Relaxed surfaces of Ca2Ta2O7 (Fd-3m)

Miller indices refer to the conventional cell with roughly a = 10.4 Å. A slab's termination, or an adsorbate's site, needn't be the most stable one. Unless it was free, the lattice is the bulk crystal's, which may come from another functional.

A (211) slab (16 Ca, 56 O and 16 Ta atoms), relaxed in r2SCAN with the first 32 atoms held:
88
Lattice="7.3769 0 0 0 18.0697 0 0 0 23.5381" pbc="T T F"
O 1.844 2.606 10.214
O 1.844 7.123 10.214
Ca 1.844 0 10.704
Ta 5.533 0 10.704
O 5.533 6.776 10.704
Ta 1.844 9.035 10.704
Ca 5.533 9.035 10.704
O 5.533 11.294 10.704
O 1.844 10.947 11.195
O 1.844 15.464 11.195
O 4.113 3.418 11.524
O 6.952 3.418 11.524
O 4.113 16.97 11.524
O 6.952 16.97 11.524
Ca 0 6.023 11.769
Ca 3.688 6.023 11.769
Ta 0 15.058 11.769
Ta 3.688 15.058 11.769
O 0.425 8.629 12.014
O 3.264 8.629 12.014
O 0.425 13.146 12.014
O 3.264 13.146 12.014
O 5.533 1.1 12.343
O 5.533 14.652 12.343
O 1.844 0.753 12.834
Ca 1.844 3.012 12.834
Ta 5.533 3.012 12.834
O 1.844 5.27 12.834
Ta 1.844 12.046 12.834
Ca 5.533 12.046 12.834
O 5.533 4.923 13.324
O 5.533 9.441 13.324
O 2.749 10.235 6.476
O 5.647 14.598 7.201
O 2.845 7.344 7.544
O 0.21 6.574 7.627
Ca 0.071 0.3 7.747
O 3.338 2.18 7.704
O 0.336 2.499 7.797
Ta 2.36 9.16 7.782
Ta 1.677 6.089 8.603
Ca 5.655 5.742 8.714
Ca 1.879 14.916 8.71
O 1.33 17.005 8.711
O 3.141 4.824 8.837
O 1.861 12.788 8.845
Ta 5.61 15.234 8.822
O 5.606 17.089 8.87
O 0.834 9.527 8.988
O 5.502 3.48 9.157
Ta 3.611 2.87 9.277
O 3.45 9.535 9.302
Ta 0.026 2.993 9.51
O 0.424 4.926 9.572
Ca 0.161 11.905 9.769
Ca 3.584 11.929 9.791
O 4.072 14.65 9.808
O 7.028 14.521 9.87
O 4.127 1.052 10.046
O 6.965 1.061 9.962
O 0.439 10.995 13.492
O 3.276 10.985 13.576
Ca 7.273 0.118 13.747
O 0.384 15.466 13.731
O 3.339 15.596 13.668
Ca 3.849 0.141 13.769
O 4.112 7.12 13.966
Ta 3.714 9.053 14.028
O 7.138 2.512 14.236
Ta 7.299 9.176 14.261
O 1.814 8.566 14.381
O 4.522 2.52 14.55
O 6.83 7.222 14.702
O 1.917 13.028 14.668
Ta 1.921 14.882 14.716
O 5.55 17.328 14.693
Ca 1.966 6.305 14.824
O 5.019 13.111 14.827
Ca 5.568 15.201 14.828
Ta 5.365 5.957 14.935
O 4.025 9.548 15.741
Ta 6.048 2.886 15.756
O 7.027 9.866 15.834
Ca 3.76 11.746 15.791
O 3.898 5.472 15.911
O 6.533 4.702 15.994
O 1.959 15.518 16.337
O 6.437 1.811 17.062

A (211) slab with OH added as an adsorbate (16 Ca, 1 H, 57 O and 16 Ta atoms, net moment 1 μB), relaxed in r2SCAN with the first 46 atoms held:
90
Lattice="7.3769 0 0 0 18.0697 0 0 0 23.5381" pbc="T T F"
O 2.749 10.235 5.226
O 5.647 14.598 5.951
O 2.845 7.344 6.294
O 0.21 6.574 6.377
Ca 0.071 0.3 6.497
O 3.338 2.18 6.454
O 0.336 2.499 6.547
Ta 2.36 9.16 6.532
Ta 1.677 6.089 7.353
Ca 5.655 5.742 7.464
Ca 1.879 14.916 7.46
O 1.33 17.005 7.461
O 3.141 4.824 7.587
O 1.861 12.788 7.595
Ta 5.61 15.234 7.572
O 5.606 17.089 7.62
O 0.834 9.527 7.738
O 5.502 3.48 7.907
Ta 3.611 2.87 8.027
O 3.45 9.535 8.052
Ta 0.026 2.993 8.26
O 0.424 4.926 8.322
Ca 0.161 11.905 8.519
Ca 3.584 11.929 8.541
O 7.028 14.521 8.62
O 4.072 14.65 8.558
O 6.965 1.061 8.712
O 4.127 1.052 8.796
O 1.844 2.606 8.964
O 1.844 7.123 8.964
Ca 1.844 0 9.454
Ta 5.533 0 9.454
O 5.533 6.776 9.454
Ta 1.844 9.035 9.454
Ca 5.533 9.035 9.454
O 5.533 11.294 9.454
O 1.844 10.947 9.945
O 1.844 15.464 9.945
O 4.113 3.418 10.274
O 6.952 3.418 10.274
O 4.113 16.97 10.274
O 6.952 16.97 10.274
Ca 0 6.023 10.519
Ca 3.688 6.023 10.519
Ta 0 15.058 10.519
Ta 3.688 15.058 10.519
O 0.375 8.634 10.564
O 3.335 8.675 10.568
O 0.424 13.134 10.725
O 3.247 13.149 10.702
O 5.525 14.53 10.783
O 5.571 1.048 11.138
Ca 1.767 3.011 11.349
Ta 5.497 3.001 11.392
Ca 5.626 12.072 11.457
O 2.027 0.715 11.604
O 1.82 5.273 11.666
Ta 1.815 12.081 11.66
O 5.554 9.497 12.048
O 5.525 4.892 12.094
O 0.383 10.972 12.248
Ca 0.076 -0.002 12.348
O 3.298 10.975 12.341
O 0.222 15.561 12.327
O 3.536 15.3 12.435
Ca 3.899 17.995 12.514
O 4.124 7.12 12.551
Ta 3.686 9.062 12.664
O 7.305 2.48 12.835
Ta 7.292 9.18 12.931
O 1.785 8.574 12.991
O 4.651 2.513 13.22
O 1.839 13.237 13.199
O 6.822 7.263 13.397
Ca 1.966 6.307 13.588
O 5.232 13.146 13.576
O 5.776 17.411 13.62
Ta 5.354 5.987 13.659
Ta 3.547 13.901 13.932
Ca 6.22 15.349 14.06
Ta 6.219 2.842 14.32
O 4.076 9.248 14.43
O 6.974 9.883 14.553
O 6.505 4.706 14.663
O 3.896 5.696 14.695
Ca 5.12 11.072 14.916
O 4.023 15.158 15.105
H 2.443 11.919 15.205
O 3.268 12.402 15.312
O 6.563 1.737 15.63

A (211) slab with OH added as an adsorbate (16 Ca, 1 H, 57 O and 16 Ta atoms, net moment 1 μB), relaxed in r2SCAN with the first 46 atoms held:
90
Lattice="7.3769 0 0 0 18.0697 0 0 0 23.5381" pbc="T T F"
O 2.749 10.235 5.226
O 5.647 14.598 5.951
O 2.845 7.344 6.294
O 0.21 6.574 6.377
Ca 0.071 0.3 6.497
O 3.338 2.18 6.454
O 0.336 2.499 6.547
Ta 2.36 9.16 6.532
Ta 1.677 6.089 7.353
Ca 5.655 5.742 7.464
Ca 1.879 14.916 7.46
O 1.33 17.005 7.461
O 3.141 4.824 7.587
O 1.861 12.788 7.595
Ta 5.61 15.234 7.572
O 5.606 17.089 7.62
O 0.834 9.527 7.738
O 5.502 3.48 7.907
Ta 3.611 2.87 8.027
O 3.45 9.535 8.052
Ta 0.026 2.993 8.26
O 0.424 4.926 8.322
Ca 0.161 11.905 8.519
Ca 3.584 11.929 8.541
O 7.028 14.521 8.62
O 4.072 14.65 8.558
O 6.965 1.061 8.712
O 4.127 1.052 8.796
O 1.844 2.606 8.964
O 1.844 7.123 8.964
Ca 1.844 0 9.454
Ta 5.533 0 9.454
O 5.533 6.776 9.454
Ta 1.844 9.035 9.454
Ca 5.533 9.035 9.454
O 5.533 11.294 9.454
O 1.844 10.947 9.945
O 1.844 15.464 9.945
O 4.113 3.418 10.274
O 6.952 3.418 10.274
O 4.113 16.97 10.274
O 6.952 16.97 10.274
Ca 0 6.023 10.519
Ca 3.688 6.023 10.519
Ta 0 15.058 10.519
Ta 3.688 15.058 10.519
O 0.387 8.622 10.574
O 3.331 8.669 10.574
O 0.446 13.129 10.762
O 3.262 13.184 10.788
O 5.506 14.577 10.941
O 5.58 1.033 11.152
Ca 1.741 3.004 11.341
Ta 5.499 2.985 11.379
Ca 5.563 12.058 11.49
O 1.956 0.729 11.606
Ta 1.834 12.011 11.642
O 1.822 5.266 11.662
O 5.58 9.43 12.047
O 5.512 4.85 12.131
O 0.435 10.893 12.243
O 3.361 10.952 12.274
O 0.344 15.47 12.329
Ca 3.842 0.002 12.44
O 3.208 15.688 12.352
Ca 0.09 17.966 12.432
O 4.147 7.107 12.58
Ta 3.71 9.046 12.675
O 7.267 2.471 12.841
Ta 7.31 9.115 12.928
O 1.813 8.537 12.999
O 4.609 2.463 13.202
O 1.811 13.034 13.304
O 6.857 7.192 13.396
Ca 1.976 6.284 13.588
O 5.636 17.189 13.603
Ta 5.36 5.948 13.689
H 7.079 12.464 13.674
O 6.148 12.717 13.774
Ta 2.404 14.738 13.869
Ca 6.255 15.038 14.187
Ta 6.16 2.791 14.308
O 4.072 9.326 14.437
O 6.975 9.79 14.562
O 6.458 4.647 14.719
O 3.89 5.686 14.718
O 3.939 14.456 14.794
O 1.116 15.433 14.942
Ca 5.245 11.061 14.983
O 6.467 1.563 15.519

A (211) slab with OH added as an adsorbate (16 Ca, 1 H, 57 O and 16 Ta atoms, net moment 1 μB), relaxed in r2SCAN with the first 46 atoms held:
90
Lattice="7.3769 0 0 0 18.0697 0 0 0 23.5381" pbc="T T F"
O 2.749 10.235 5.226
O 5.647 14.598 5.951
O 2.845 7.344 6.294
O 0.21 6.574 6.377
Ca 0.071 0.3 6.497
O 3.338 2.18 6.454
O 0.336 2.499 6.547
Ta 2.36 9.16 6.532
Ta 1.677 6.089 7.353
Ca 5.655 5.742 7.464
Ca 1.879 14.916 7.46
O 1.33 17.005 7.461
O 3.141 4.824 7.587
O 1.861 12.788 7.595
Ta 5.61 15.234 7.572
O 5.606 17.089 7.62
O 0.834 9.527 7.738
O 5.502 3.48 7.907
Ta 3.611 2.87 8.027
O 3.45 9.535 8.052
Ta 0.026 2.993 8.26
O 0.424 4.926 8.322
Ca 0.161 11.905 8.519
Ca 3.584 11.929 8.541
O 7.028 14.521 8.62
O 4.072 14.65 8.558
O 6.965 1.061 8.712
O 4.127 1.052 8.796
O 1.844 2.606 8.964
O 1.844 7.123 8.964
Ca 1.844 0 9.454
Ta 5.533 0 9.454
O 5.533 6.776 9.454
Ta 1.844 9.035 9.454
Ca 5.533 9.035 9.454
O 5.533 11.294 9.454
O 1.844 10.947 9.945
O 1.844 15.464 9.945
O 4.113 3.418 10.274
O 6.952 3.418 10.274
O 4.113 16.97 10.274
O 6.952 16.97 10.274
Ca 0 6.023 10.519
Ca 3.688 6.023 10.519
Ta 0 15.058 10.519
Ta 3.688 15.058 10.519
O 0.357 8.642 10.49
O 3.324 8.707 10.594
O 0.412 13.137 10.758
O 3.218 13.212 10.76
O 5.523 14.666 11.015
O 5.584 1.059 11.126
Ca 1.734 3.006 11.348
Ta 5.499 3.007 11.39
O 1.926 0.716 11.611
Ca 5.648 11.917 11.593
Ta 1.784 11.973 11.589
O 1.825 5.269 11.661
O 5.501 4.875 12.126
O 5.572 9.457 12.113
O 0.421 10.908 12.265
O 3.312 11.006 12.291
O 0.485 15.416 12.356
O 3.219 15.595 12.39
Ca 3.867 0.086 12.467
Ca 7.37 18.032 12.485
O 4.142 7.144 12.658
Ta 3.719 9.073 12.738
O 7.262 2.489 12.844
O 1.811 8.54 13.001
Ta 7.297 9.124 13.072
O 4.617 2.46 13.207
O 1.848 13.013 13.346
O 5.554 17.21 13.425
O 6.844 7.183 13.453
Ca 1.967 6.299 13.602
O 5.388 12.929 13.575
Ta 5.354 5.94 13.713
Ta 2.037 14.821 13.718
Ca 5.571 15.097 13.726
Ta 6.172 2.803 14.331
O 3.959 9.619 14.438
Ca 3.742 11.898 14.488
O 6.478 4.65 14.724
O 3.88 5.634 14.724
O 7.091 9.751 14.671
O 3.379 14.627 14.916
O 0.658 15.586 14.909
O 6.556 1.632 15.568
H 0.855 15.718 15.84

A (211) slab with OH added as an adsorbate (16 Ca, 1 H, 57 O and 16 Ta atoms, net moment 1 μB), relaxed in r2SCAN with the first 46 atoms held:
90
Lattice="7.3769 0 0 0 18.0697 0 0 0 23.5381" pbc="T T F"
O 2.749 10.235 5.226
O 5.647 14.598 5.951
O 2.845 7.344 6.294
O 0.21 6.574 6.377
Ca 0.071 0.3 6.497
O 3.338 2.18 6.454
O 0.336 2.499 6.547
Ta 2.36 9.16 6.532
Ta 1.677 6.089 7.353
Ca 5.655 5.742 7.464
Ca 1.879 14.916 7.46
O 1.33 17.005 7.461
O 3.141 4.824 7.587
O 1.861 12.788 7.595
Ta 5.61 15.234 7.572
O 5.606 17.089 7.62
O 0.834 9.527 7.738
O 5.502 3.48 7.907
Ta 3.611 2.87 8.027
O 3.45 9.535 8.052
Ta 0.026 2.993 8.26
O 0.424 4.926 8.322
Ca 0.161 11.905 8.519
Ca 3.584 11.929 8.541
O 7.028 14.521 8.62
O 4.072 14.65 8.558
O 6.965 1.061 8.712
O 4.127 1.052 8.796
O 1.844 2.606 8.964
O 1.844 7.123 8.964
Ca 1.844 0 9.454
Ta 5.533 0 9.454
O 5.533 6.776 9.454
Ta 1.844 9.035 9.454
Ca 5.533 9.035 9.454
O 5.533 11.294 9.454
O 1.844 10.947 9.945
O 1.844 15.464 9.945
O 4.113 3.418 10.274
O 6.952 3.418 10.274
O 4.113 16.97 10.274
O 6.952 16.97 10.274
Ca 0 6.023 10.519
Ca 3.688 6.023 10.519
Ta 0 15.058 10.519
Ta 3.688 15.058 10.519
O 0.363 8.624 10.501
O 3.322 8.697 10.598
O 0.414 13.12 10.736
O 3.223 13.213 10.801
O 5.519 14.618 11
O 5.583 1.039 11.149
Ca 1.743 3.015 11.341
Ta 5.5 3.001 11.384
Ca 5.632 11.933 11.524
O 1.932 0.728 11.612
Ta 1.769 11.986 11.598
O 1.822 5.271 11.671
O 5.502 4.856 12.149
O 5.567 9.432 12.091
O 0.398 10.881 12.206
O 3.338 11.02 12.292
O 0.472 15.358 12.338
O 3.184 15.71 12.341
Ca 3.83 0.001 12.428
Ca 0.053 18.031 12.465
O 4.143 7.135 12.67
Ta 3.716 9.074 12.73
O 7.252 2.481 12.827
O 1.802 8.542 13.005
Ta 7.288 9.126 13.049
O 4.601 2.441 13.198
O 1.786 12.955 13.352
O 6.827 7.196 13.525
O 5.6 17.085 13.529
Ca 1.978 6.309 13.609
Ta 5.351 5.931 13.74
O 5.791 12.609 13.804
Ta 2.164 14.768 13.759
H 6.47 11.972 14.082
Ca 6.102 14.914 14.123
Ta 6.148 2.755 14.307
O 3.959 9.619 14.432
Ca 3.743 11.904 14.477
O 7.076 9.875 14.604
O 3.699 14.328 14.7
O 6.434 4.598 14.753
O 3.874 5.656 14.752
O 0.926 15.389 14.924
O 6.49 1.46 15.44

A (211) slab (16 Ca, 56 O and 16 Ta atoms), relaxed in r2SCAN with the first 46 atoms held:
88
Lattice="7.3769 0 0 0 18.0697 0 0 0 23.5381" pbc="T T F"
O 2.749 10.235 5.226
O 5.647 14.598 5.951
O 2.845 7.344 6.294
O 0.21 6.574 6.377
Ca 0.071 0.3 6.497
O 3.338 2.18 6.454
O 0.336 2.499 6.547
Ta 2.36 9.16 6.532
Ta 1.677 6.089 7.353
Ca 5.655 5.742 7.464
Ca 1.879 14.916 7.46
O 1.33 17.005 7.461
O 3.141 4.824 7.587
O 1.861 12.788 7.595
Ta 5.61 15.234 7.572
O 5.606 17.089 7.62
O 0.834 9.527 7.738
O 5.502 3.48 7.907
Ta 3.611 2.87 8.027
O 3.45 9.535 8.052
Ta 0.026 2.993 8.26
O 0.424 4.926 8.322
Ca 0.161 11.905 8.519
Ca 3.584 11.929 8.541
O 7.028 14.521 8.62
O 4.072 14.65 8.558
O 6.965 1.061 8.712
O 4.127 1.052 8.796
O 1.844 2.606 8.964
O 1.844 7.123 8.964
Ca 1.844 0 9.454
Ta 5.533 0 9.454
O 5.533 6.776 9.454
Ta 1.844 9.035 9.454
Ca 5.533 9.035 9.454
O 5.533 11.294 9.454
O 1.844 10.947 9.945
O 1.844 15.464 9.945
O 4.113 3.418 10.274
O 6.952 3.418 10.274
O 4.113 16.97 10.274
O 6.952 16.97 10.274
Ca 0 6.023 10.519
Ca 3.688 6.023 10.519
Ta 0 15.058 10.519
Ta 3.688 15.058 10.519
O 0.364 8.646 10.5
O 3.327 8.69 10.585
O 3.209 13.228 10.815
O 0.47 13.22 10.9
O 5.542 14.666 11.009
O 5.581 1.074 11.113
Ca 1.742 2.991 11.34
Ta 5.5 3.012 11.391
O 1.926 0.714 11.604
Ta 1.82 11.912 11.636
O 1.817 5.265 11.664
Ca 5.579 11.94 11.672
O 5.527 4.874 12.139
O 5.566 9.433 12.096
O 0.393 10.92 12.263
O 3.309 10.934 12.31
O 3.364 15.563 12.444
Ca 7.334 0.082 12.535
O 0.39 15.476 12.495
Ca 3.89 0.153 12.57
O 4.129 7.077 12.613
Ta 3.725 8.975 12.71
O 7.258 2.513 12.857
O 1.796 8.516 12.986
Ta 7.287 9.111 13.06
O 4.607 2.484 13.212
O 1.94 12.935 13.443
Ta 1.924 14.806 13.43
O 5.591 17.285 13.436
O 6.822 7.19 13.471
Ca 1.945 6.263 13.61
O 5.084 13.022 13.606
Ca 5.562 15.167 13.552
Ta 5.359 5.925 13.732
Ta 6.162 2.812 14.346
O 3.992 9.44 14.43
Ca 3.777 11.688 14.539
O 7.084 9.772 14.648
O 6.481 4.66 14.746
O 3.872 5.645 14.729
O 1.987 15.429 15.053
O 6.562 1.66 15.587

A (211) slab with CO added as an adsorbate (1 C, 16 Ca, 57 O and 16 Ta atoms), relaxed in r2SCAN with the first 46 atoms held:
90
Lattice="7.3769 0 0 0 18.0697 0 0 0 23.5381" pbc="T T F"
O 2.749 10.235 5.226
O 5.647 14.598 5.951
O 2.845 7.344 6.294
O 0.21 6.574 6.377
Ca 0.071 0.3 6.497
O 3.338 2.18 6.454
O 0.336 2.499 6.547
Ta 2.36 9.16 6.532
Ta 1.677 6.089 7.353
Ca 5.655 5.742 7.464
Ca 1.879 14.916 7.46
O 1.33 17.005 7.461
O 3.141 4.824 7.587
O 1.861 12.788 7.595
Ta 5.61 15.234 7.572
O 5.606 17.089 7.62
O 0.834 9.527 7.738
O 5.502 3.48 7.907
Ta 3.611 2.87 8.027
O 3.45 9.535 8.052
Ta 0.026 2.993 8.26
O 0.424 4.926 8.322
Ca 0.161 11.905 8.519
Ca 3.584 11.929 8.541
O 7.028 14.521 8.62
O 4.072 14.65 8.558
O 6.965 1.061 8.712
O 4.127 1.052 8.796
O 1.844 2.606 8.964
O 1.844 7.123 8.964
Ca 1.844 0 9.454
Ta 5.533 0 9.454
O 5.533 6.776 9.454
Ta 1.844 9.035 9.454
Ca 5.533 9.035 9.454
O 5.533 11.294 9.454
O 1.844 10.947 9.945
O 1.844 15.464 9.945
O 4.113 3.418 10.274
O 6.952 3.418 10.274
O 4.113 16.97 10.274
O 6.952 16.97 10.274
Ca 0 6.023 10.519
Ca 3.688 6.023 10.519
Ta 0 15.058 10.519
Ta 3.688 15.058 10.519
O 0.332 8.642 10.464
O 3.344 8.733 10.608
O 0.356 13.107 10.658
O 3.176 13.212 10.903
O 5.579 1.087 11.121
O 5.515 14.574 11.075
Ca 1.746 2.981 11.336
Ta 5.501 3.021 11.397
Ca 5.491 11.878 11.507
O 1.952 0.732 11.593
Ta 1.661 12.001 11.581
O 1.821 5.269 11.682
O 5.596 4.951 12.111
O 0.237 10.853 12.058
O 5.522 9.531 12.318
O 0.516 15.268 12.344
O 3.121 10.957 12.405
O 3.299 15.675 12.355
Ca 0.03 0.014 12.533
Ca 3.885 0.037 12.516
O 4.117 7.118 12.643
Ta 3.7 9.032 12.726
O 1.725 8.392 12.84
O 7.291 2.495 12.86
Ta 0.027 9.201 13.123
O 4.647 2.571 13.223
O 1.343 12.876 13.336
O 5.636 17.213 13.416
Ca 2.015 6.21 13.63
Ta 2.217 14.618 13.614
Ca 5.631 15.166 13.595
Ta 5.394 5.986 13.731
O 6.678 7.442 13.75
O 3.742 13.682 14.218
Ta 6.215 2.884 14.334
O 3.667 9.428 14.498
O 0.445 10.097 14.608
O 6.608 4.743 14.676
O 3.943 5.6 14.734
Ca 2.543 11.364 14.668
O 1.614 15.531 14.988
O 6.546 1.743 15.608
C 6.344 15.926 16.064
O 6.611 16.505 16.988

A (211) slab with CO added as an adsorbate (1 C, 16 Ca, 57 O and 16 Ta atoms), relaxed in r2SCAN with the first 46 atoms held:
90
Lattice="7.3769 0 0 0 18.0697 0 0 0 23.5381" pbc="T T F"
O 2.749 10.235 5.226
O 5.647 14.598 5.951
O 2.845 7.344 6.294
O 0.21 6.574 6.377
Ca 0.071 0.3 6.497
O 3.338 2.18 6.454
O 0.336 2.499 6.547
Ta 2.36 9.16 6.532
Ta 1.677 6.089 7.353
Ca 5.655 5.742 7.464
Ca 1.879 14.916 7.46
O 1.33 17.005 7.461
O 3.141 4.824 7.587
O 1.861 12.788 7.595
Ta 5.61 15.234 7.572
O 5.606 17.089 7.62
O 0.834 9.527 7.738
O 5.502 3.48 7.907
Ta 3.611 2.87 8.027
O 3.45 9.535 8.052
Ta 0.026 2.993 8.26
O 0.424 4.926 8.322
Ca 0.161 11.905 8.519
Ca 3.584 11.929 8.541
O 7.028 14.521 8.62
O 4.072 14.65 8.558
O 6.965 1.061 8.712
O 4.127 1.052 8.796
O 1.844 2.606 8.964
O 1.844 7.123 8.964
Ca 1.844 0 9.454
Ta 5.533 0 9.454
O 5.533 6.776 9.454
Ta 1.844 9.035 9.454
Ca 5.533 9.035 9.454
O 5.533 11.294 9.454
O 1.844 10.947 9.945
O 1.844 15.464 9.945
O 4.113 3.418 10.274
O 6.952 3.418 10.274
O 4.113 16.97 10.274
O 6.952 16.97 10.274
Ca 0 6.023 10.519
Ca 3.688 6.023 10.519
Ta 0 15.058 10.519
Ta 3.688 15.058 10.519
O 0.357 8.65 10.514
O 3.323 8.718 10.6
O 0.389 13.096 10.693
O 3.199 13.21 10.844
O 5.517 14.567 10.992
O 5.589 1.068 11.126
Ca 1.768 2.996 11.34
Ta 5.497 2.998 11.39
Ca 5.569 11.926 11.468
O 1.989 0.748 11.595
Ta 1.722 12 11.579
O 1.827 5.291 11.66
O 5.508 4.912 12.091
O 5.532 9.48 12.082
O 0.317 10.918 12.195
O 3.296 11.041 12.337
O 0.507 15.234 12.349
O 3.206 15.709 12.332
Ca 0.04 0.076 12.467
Ca 3.922 18.056 12.507
O 4.116 7.165 12.666
Ta 3.697 9.069 12.718
O 7.29 2.51 12.858
O 1.777 8.565 12.965
Ta 7.274 9.126 12.996
O 4.646 2.524 13.217
O 6.81 7.225 13.418
O 1.654 12.918 13.366
O 5.711 17.253 13.475
Ca 1.949 6.285 13.595
Ta 5.348 5.931 13.688
Ta 2.232 14.723 13.687
Ca 6.223 15.401 14.152
Ta 6.198 2.847 14.341
O 3.893 9.577 14.45
Ca 3.343 11.748 14.537
O 3.804 14.045 14.5
O 7.09 9.825 14.6
O 6.519 4.711 14.701
O 3.867 5.583 14.673
C 6.147 11.966 14.692
O 1.186 15.522 14.91
O 6.867 12.5 15.385
O 6.542 1.719 15.623

A (211) slab with CO added as an adsorbate (1 C, 16 Ca, 57 O and 16 Ta atoms), relaxed in r2SCAN with the first 46 atoms held:
90
Lattice="7.3769 0 0 0 18.0697 0 0 0 23.5381" pbc="T T F"
O 2.749 10.235 5.226
O 5.647 14.598 5.951
O 2.845 7.344 6.294
O 0.21 6.574 6.377
Ca 0.071 0.3 6.497
O 3.338 2.18 6.454
O 0.336 2.499 6.547
Ta 2.36 9.16 6.532
Ta 1.677 6.089 7.353
Ca 5.655 5.742 7.464
Ca 1.879 14.916 7.46
O 1.33 17.005 7.461
O 3.141 4.824 7.587
O 1.861 12.788 7.595
Ta 5.61 15.234 7.572
O 5.606 17.089 7.62
O 0.834 9.527 7.738
O 5.502 3.48 7.907
Ta 3.611 2.87 8.027
O 3.45 9.535 8.052
Ta 0.026 2.993 8.26
O 0.424 4.926 8.322
Ca 0.161 11.905 8.519
Ca 3.584 11.929 8.541
O 7.028 14.521 8.62
O 4.072 14.65 8.558
O 6.965 1.061 8.712
O 4.127 1.052 8.796
O 1.844 2.606 8.964
O 1.844 7.123 8.964
Ca 1.844 0 9.454
Ta 5.533 0 9.454
O 5.533 6.776 9.454
Ta 1.844 9.035 9.454
Ca 5.533 9.035 9.454
O 5.533 11.294 9.454
O 1.844 10.947 9.945
O 1.844 15.464 9.945
O 4.113 3.418 10.274
O 6.952 3.418 10.274
O 4.113 16.97 10.274
O 6.952 16.97 10.274
Ca 0 6.023 10.519
Ca 3.688 6.023 10.519
Ta 0 15.058 10.519
Ta 3.688 15.058 10.519
O 0.376 8.641 10.519
O 3.34 8.691 10.581
O 3.291 13.142 10.683
O 0.542 13.258 11.027
O 5.569 1.085 11.109
O 5.541 14.655 11.052
Ca 1.728 3.013 11.326
Ta 5.502 3.015 11.39
Ca 5.697 11.845 11.525
O 1.909 0.765 11.577
Ta 1.969 11.949 11.65
O 1.826 5.286 11.667
O 5.625 9.439 12.047
O 5.558 4.881 12.134
O 0.511 10.941 12.275
O 3.471 10.937 12.292
O 3.157 15.301 12.378
O 0.396 15.658 12.409
Ca 7.343 0.05 12.486
Ca 3.826 0.261 12.579
O 4.19 7.084 12.575
Ta 3.768 8.962 12.678
O 7.254 2.504 12.856
O 1.857 8.533 12.99
Ta 7.339 9.135 13.012
O 4.599 2.516 13.216
O 6.884 7.2 13.431
O 2.302 12.901 13.447
O 5.526 17.37 13.408
Ca 5.399 15.343 13.467
Ca 1.973 6.272 13.611
O 5.557 12.907 13.589
Ta 1.63 14.687 13.596
Ta 5.419 5.941 13.72
Ta 6.167 2.819 14.344
O 4.055 9.395 14.418
O 7.264 13.904 14.51
O 7.042 9.788 14.592
Ca 4.044 11.556 14.64
O 6.52 4.667 14.733
O 3.924 5.696 14.716
C 6.286 13.042 14.68
O 2.277 15.561 14.955
O 6.551 1.673 15.594

A (211) slab with CO added as an adsorbate (1 C, 16 Ca, 57 O and 16 Ta atoms), relaxed in r2SCAN with the first 46 atoms held:
90
Lattice="7.3769 0 0 0 18.0697 0 0 0 23.5381" pbc="T T F"
O 2.749 10.235 5.226
O 5.647 14.598 5.951
O 2.845 7.344 6.294
O 0.21 6.574 6.377
Ca 0.071 0.3 6.497
O 3.338 2.18 6.454
O 0.336 2.499 6.547
Ta 2.36 9.16 6.532
Ta 1.677 6.089 7.353
Ca 5.655 5.742 7.464
Ca 1.879 14.916 7.46
O 1.33 17.005 7.461
O 3.141 4.824 7.587
O 1.861 12.788 7.595
Ta 5.61 15.234 7.572
O 5.606 17.089 7.62
O 0.834 9.527 7.738
O 5.502 3.48 7.907
Ta 3.611 2.87 8.027
O 3.45 9.535 8.052
Ta 0.026 2.993 8.26
O 0.424 4.926 8.322
Ca 0.161 11.905 8.519
Ca 3.584 11.929 8.541
O 7.028 14.521 8.62
O 4.072 14.65 8.558
O 6.965 1.061 8.712
O 4.127 1.052 8.796
O 1.844 2.606 8.964
O 1.844 7.123 8.964
Ca 1.844 0 9.454
Ta 5.533 0 9.454
O 5.533 6.776 9.454
Ta 1.844 9.035 9.454
Ca 5.533 9.035 9.454
O 5.533 11.294 9.454
O 1.844 10.947 9.945
O 1.844 15.464 9.945
O 4.113 3.418 10.274
O 6.952 3.418 10.274
O 4.113 16.97 10.274
O 6.952 16.97 10.274
Ca 0 6.023 10.519
Ca 3.688 6.023 10.519
Ta 0 15.058 10.519
Ta 3.688 15.058 10.519
O 0.412 8.628 10.609
O 3.339 8.689 10.563
O 3.288 13.145 10.667
O 0.515 13.23 10.945
O 5.542 14.603 10.979
O 5.564 1.068 11.129
Ca 1.714 2.992 11.34
Ta 5.499 3.001 11.386
Ca 5.647 12.031 11.505
O 1.859 0.735 11.604
Ta 1.97 11.968 11.627
O 1.842 5.279 11.656
O 5.673 9.46 12.021
O 5.531 4.89 12.105
O 3.485 10.941 12.151
O 0.5 10.955 12.287
O 3.146 15.319 12.353
O 0.436 15.649 12.405
Ca 3.816 0.201 12.507
Ca 7.271 18.031 12.515
O 4.224 7.164 12.586
Ta 3.836 9.087 12.711
O 7.234 2.514 12.857
Ta 0.054 9.102 12.869
O 1.934 8.572 13.007
O 4.596 2.525 13.209
O 6.958 7.185 13.278
O 2.234 12.955 13.325
O 5.435 17.227 13.463
Ca 2.017 6.291 13.574
Ta 1.583 14.67 13.608
Ta 5.431 5.976 13.655
O 5.981 13.167 13.77
Ca 4.805 15.348 13.994
Ta 6.155 2.873 14.336
O 4.233 9.522 14.426
C 7.074 13.475 14.49
O 7.137 9.671 14.551
O 6.556 4.723 14.693
O 3.957 5.675 14.673
O 2.471 15.449 14.936
Ca 5.668 11.094 15.142
O 6.522 1.725 15.594
O 7.169 12.924 15.609
